Relaxed crystal structures

LaFe3(BO3)4 (R32), relaxed in PBE:
{"group": "R32", "cell": {"a": 9.703, "c": 7.779}, "sites": [["La", "3a", 0, 0, 0], ["Fe", "9d", 0.5496, 0, 0], ["B", "3b", 0, 0, 0.5], ["B", "9e", 0.4467, 0, 0.5], ["O", "9e", 0.5898, 0, 0.5], ["O", "9e", 0.8565, 0, 0.5], ["O", "18f", 0.0254, 0.2156, 0.1878]]}

FeTaO4 (I41md), relaxed in PBE:
{"group": "I4_1md", "cell": {"a": 6.673, "c": 6.103}, "sites": [["Fe", "4a", 0, 0, 0], ["Ta", "4a", 0, 0, 0.5153], ["O", "8b", 0, 0.2994, 1.0018], ["O", "8b", 0, 0.302, 0.5162]]}

FeTiTa2O8 (P2), relaxed in PBE:
{"group": "P2", "cell": {"a": 4.695, "b": 5.696, "c": 5.084, "beta": 89.78}, "sites": [["Ta", "1a", 0, 0.175, 0], ["Ta", "1b", 0, 0.8293, 0.5], ["Fe", "1c", 0.5, 0.6637, 0], ["Ti", "1d", 0.5, 0.3492, 0.5], ["O", "2e", 0.2136, 0.8946, 0.1729], ["O", "2e", 0.2339, 0.1309, 0.6694], ["O", "2e", 0.2673, 0.379, 0.1739], ["O", "2e", 0.2687, 0.6205, 0.6468]]}

FeHfTa2O8 (P2), relaxed in PBE:
{"group": "P2", "cell": {"a": 4.822, "b": 5.775, "c": 5.157, "beta": 90.77}, "sites": [["Ta", "1a", 0, 0.175, 0], ["Ta", "1b", 0, 0.8343, 0.5], ["Fe", "1c", 0.5, 0.685, 0], ["Hf", "1d", 0.5, 0.3486, 0.5], ["O", "2e", 0.2123, 0.8996, 0.1801], ["O", "2e", 0.2216, 0.1262, 0.6769], ["O", "2e", 0.262, 0.3838, 0.1589], ["O", "2e", 0.2659, 0.63, 0.6468]]}

FeHfTa4O13 (Cm), relaxed in PBE:
{"group": "Cm", "cell": {"a": 13.106, "b": 3.889, "c": 10.698, "beta": 101.46}, "sites": [["Ta", "2a", 0.35, 0, 0], ["Ta", "2a", 0.6447, 0, 0.0211], ["Ta", "2a", 0.4016, 0, 0.3703], ["Ta", "2a", 0.5802, 0, 0.6434], ["Fe", "2a", 0.6928, 0, 0.3761], ["Hf", "2a", 0.283, 0, 0.6294], ["O", "2a", 0.182, 0, 0.006], ["O", "2a", 0.811, 0, 0.0061], ["O", "2a", 0.8841, 0, 0.3898], ["O", "2a", 0.1115, 0, 0.6291], ["O", "2a", 0.2538, 0, 0.4219], ["O", "2a", 0.7356, 0, 0.6147], ["O", "2a", 0.4951, 0, 0.0077], ["O", "2a", 0.3804, 0, 0.194], ["O", "2a", 0.6042, 0, 0.8173], ["O", "2a", 0.6693, 0, 0.1941], ["O", "2a", 0.3223, 0, 0.8191], ["O", "2a", 0.5507, 0, 0.4302], ["O", "2a", 0.4313, 0, 0.5999]]}

FeHf2Ta3O13 (Cm), relaxed in PBE:
{"group": "Cm", "cell": {"a": 13.081, "b": 3.907, "c": 10.671, "beta": 101.07}, "sites": [["Ta", "2a", 0.35, 0, 0], ["Ta", "2a", 0.6432, 0, 0.0108], ["Ta", "2a", 0.4021, 0, 0.3695], ["Hf", "2a", 0.5817, 0, 0.6381], ["Fe", "2a", 0.6952, 0, 0.3685], ["Hf", "2a", 0.2841, 0, 0.629], ["O", "2a", 0.1839, 0, 0.009], ["O", "2a", 0.8122, 0, 0.0048], ["O", "2a", 0.8755, 0, 0.3817], ["O", "2a", 0.1211, 0, 0.6299], ["O", "2a", 0.2456, 0, 0.4088], ["O", "2a", 0.7423, 0, 0.5945], ["O", "2a", 0.4961, 0, 0.0129], ["O", "2a", 0.3783, 0, 0.1926], ["O", "2a", 0.6063, 0, 0.8266], ["O", "2a", 0.6697, 0, 0.195], ["O", "2a", 0.3265, 0, 0.8183], ["O", "2a", 0.5525, 0, 0.416], ["O", "2a", 0.4266, 0, 0.5815]]}

FeHfTa4O13 (Amm2), relaxed in PBE:
{"group": "Amm2", "cell": {"a": 3.911, "b": 3.91, "c": 34.052}, "sites": [["Ta", "2a", 0, 0, 0], ["Ta", "2a", 0, 0, 0.5799], ["Fe", "2b", 0.5, 0, 0.6539], ["Ta", "2b", 0.5, 0, 0.2276], ["Hf", "2a", 0, 0, 0.3078], ["Ta", "2a", 0, 0, 0.8875], ["O", "2b", 0.5, 0, 0.0013], ["O", "2a", 0, 0, 0.5145], ["O", "2a", 0, 0, 0.0646], ["O", "2b", 0.5, 0, 0.5834], ["O", "2a", 0, 0, 0.6352], ["O", "2b", 0.5, 0, 0.1715], ["O", "2b", 0.5, 0, 0.7237], ["O", "2a", 0, 0, 0.2429], ["O", "2b", 0.5, 0, 0.2905], ["O", "2a", 0, 0, 0.8241], ["O", "2a", 0, 0, 0.3726], ["O", "2b", 0.5, 0, 0.8862], ["O", "2a", 0, 0, 0.9438]]}

FeHf2Ta3O12 (I-4m2), relaxed in PBE:
{"group": "I-4m2", "cell": {"a": 3.95, "c": 31.536}, "sites": [["Fe", "2a", 0, 0, 0], ["Ta", "4f", 0, 0.5, 0.0801], ["Hf", "4e", 0, 0, 0.3347], ["Ta", "2d", 0, 0.5, 0.75], ["O", "4f", 0, 0.5, 0.0208], ["O", "4e", 0, 0, 0.0806], ["O", "4e", 0, 0, 0.402], ["O", "4f", 0, 0.5, 0.1512], ["O", "4f", 0, 0.5, 0.8146], ["O", "4e", 0, 0, 0.2634]]}
